Relaxed crystal structures

Mn2V2O7 (C2/m), relaxed in HSE06:
{"group": "C2/m", "cell": {"a": 6.776, "b": 8.712, "c": 4.945, "beta": 104.26}, "sites": [["Mn", "4g", 0, 0.3112, 0], ["V", "4i", 0.2304, 0, 0.4032], ["O", "2c", 0, 0, 0.5], ["O", "4i", 0.4052, 0, 0.7175], ["O", "8j", 0.2307, 0.1595, 0.2115]]}

Fe2Ge2O7 (C2/m), relaxed in r2SCAN:
{"group": "C2/m", "cell": {"a": 6.273, "b": 8.486, "c": 4.893, "beta": 102.54}, "sites": [["Fe", "4g", 0, 0.3086, 0], ["Ge", "4i", 0.2448, 0, 0.3983], ["O", "2c", 0, 0, 0.5], ["O", "4i", 0.4275, 0, 0.7331], ["O", "8j", 0.2347, 0.1746, 0.2001]]}

Fe2Si2O7 (C2/m), relaxed in r2SCAN:
{"group": "C2/m", "cell": {"a": 6.334, "b": 8.201, "c": 4.659, "beta": 103.93}, "sites": [["Fe", "4g", 0, 0.3098, 0], ["Si", "4i", 0.2261, 0, 0.4055], ["O", "2c", 0, 0, 0.5], ["O", "4i", 0.4043, 0, 0.7249], ["O", "8j", 0.2327, 0.1641, 0.2081]]}

Fe2As2O7 (P1), relaxed in r2SCAN:
{"group": "P1", "cell": {"a": 6.05, "b": 5.051, "c": 6.317, "alpha": 78.42, "beta": 95.86, "gamma": 118.98}, "sites": [["Fe", "1a", 0.333, 0.667, 0], ["Fe", "1a", 0.6796, 0.3788, -0.0784], ["As", "1a", -0.0666, 0.9811, 0.1926], ["As", "1a", 0.4917, 0.6528, 0.5033], ["O", "1a", -0.0325, 0.3205, 0.0055], ["O", "1a", 0.3851, 0.047, 1.0001], ["O", "1a", 0.6864, 0.7085, 0.0351], ["O", "1a", 0.2885, 0.4783, 0.313], ["O", "1a", 0.7174, 0.0013, 0.3641], ["O", "1a", 0.346, 0.7037, 0.6885], ["O", "1a", 0.6645, 0.4797, 0.6184]]}

Zn2Ru2O7 (P-31m), relaxed in r2SCAN:
{"group": "P-31m", "cell": {"a": 5.083, "c": 7.502}, "sites": [["Ru", "2c", "1/3", "2/3", 0], ["Zn", "2e", 0, 0, 0.2633], ["O", "6k", 0.354, 0, 0.1408], ["O", "1b", 0, 0, 0.5]]}

V2Si2O7 (C2/m), relaxed in r2SCAN:
{"group": "C2/m", "cell": {"a": 6.303, "b": 8.32, "c": 4.623, "beta": 102.08}, "sites": [["V", "4g", 0, 0.3156, 0], ["Si", "4i", 0.2284, 0, 0.405], ["O", "2c", 0, 0, 0.5], ["O", "4i", 0.398, 0, 0.7269], ["O", "8j", 0.2398, 0.1625, 0.2103]]}

Pb2Ru2O7 (P2/c), relaxed in r2SCAN:
{"group": "P2/c", "cell": {"a": 8.178, "b": 8.87, "c": 5.367, "beta": 107.9}, "sites": [["Ru", "2e", 0, 0.5739, 0.25], ["Ru", "2e", 0, 0.9097, 0.25], ["Pb", "4g", 0.3533, 0.172, 0.4316], ["O", "4g", 0.1385, 0.2491, 0.696], ["O", "4g", 0.1366, 0.0578, 0.119], ["O", "4g", 0.1324, 0.4384, 0.1172], ["O", "2f", 0.5, -0.0039, 0.25]]}

Fe2Ge2O7 (C2/m), relaxed in HSE06:
{"group": "C2/m", "cell": {"a": 6.239, "b": 8.514, "c": 4.897, "beta": 102.37}, "sites": [["Fe", "4g", 0, 0.3094, 0], ["Ge", "4i", 0.2452, 0, 0.3967], ["O", "2c", 0, 0, 0.5], ["O", "4i", 0.4274, 0, 0.7315], ["O", "8j", 0.2345, 0.1734, 0.1983]]}
